Relaxed crystal structures

VNiAl (Cmcm), relaxed in r2SCAN:
{"group": "Cmcm", "cell": {"a": 3.05, "b": 12.519, "c": 3.914}, "sites": [["V", "4c", 0, 0.2459, 0.25], ["Ni", "4c", 0, 0.5808, 0.25], ["Al", "4c", 0, 0.921, 0.25]]}

VCoIr (P63/mmc), relaxed in r2SCAN:
{"group": "P6_3/mmc", "cell": {"a": 4.064, "c": 5.248}, "sites": [["V", "2c", "1/3", "2/3", 0.25], ["Co", "2d", "1/3", "2/3", 0.75], ["Ir", "2a", 0, 0, 0]]}

VCoIr (P21/m), relaxed in r2SCAN:
{"group": "P2_1/m", "cell": {"a": 4.564, "b": 4.25, "c": 4.623, "beta": 120.95}, "sites": [["V", "2e", 0.8134, 0.25, 0.0028], ["Co", "2e", 0.1562, 0.25, 0.655], ["Ir", "2e", 0.5003, 0.25, 0.3255]]}

HfVW (Cmcm), relaxed in r2SCAN:
{"group": "Cmcm", "cell": {"a": 5.296, "b": 9.103, "c": 8.511}, "sites": [["Hf", "8f", 0, 0.3332, 0.0618], ["V", "4a", 0, 0, 0], ["V", "4c", 0, 0.833, 0.25], ["W", "8g", 0.2531, 0.0856, 0.25]]}

VNiAl (P4mm), relaxed in r2SCAN:
{"group": "P4mm", "cell": {"a": 2.968, "c": 8.627}, "sites": [["Ni", "1a", 0, 0, 0], ["Al", "1b", 0.5, 0.5, 0.158], ["Ni", "1a", 0, 0, 0.3213], ["Al", "1b", 0.5, 0.5, 0.4774], ["V", "1a", 0, 0, 0.6715], ["V", "1b", 0.5, 0.5, 0.832]]}
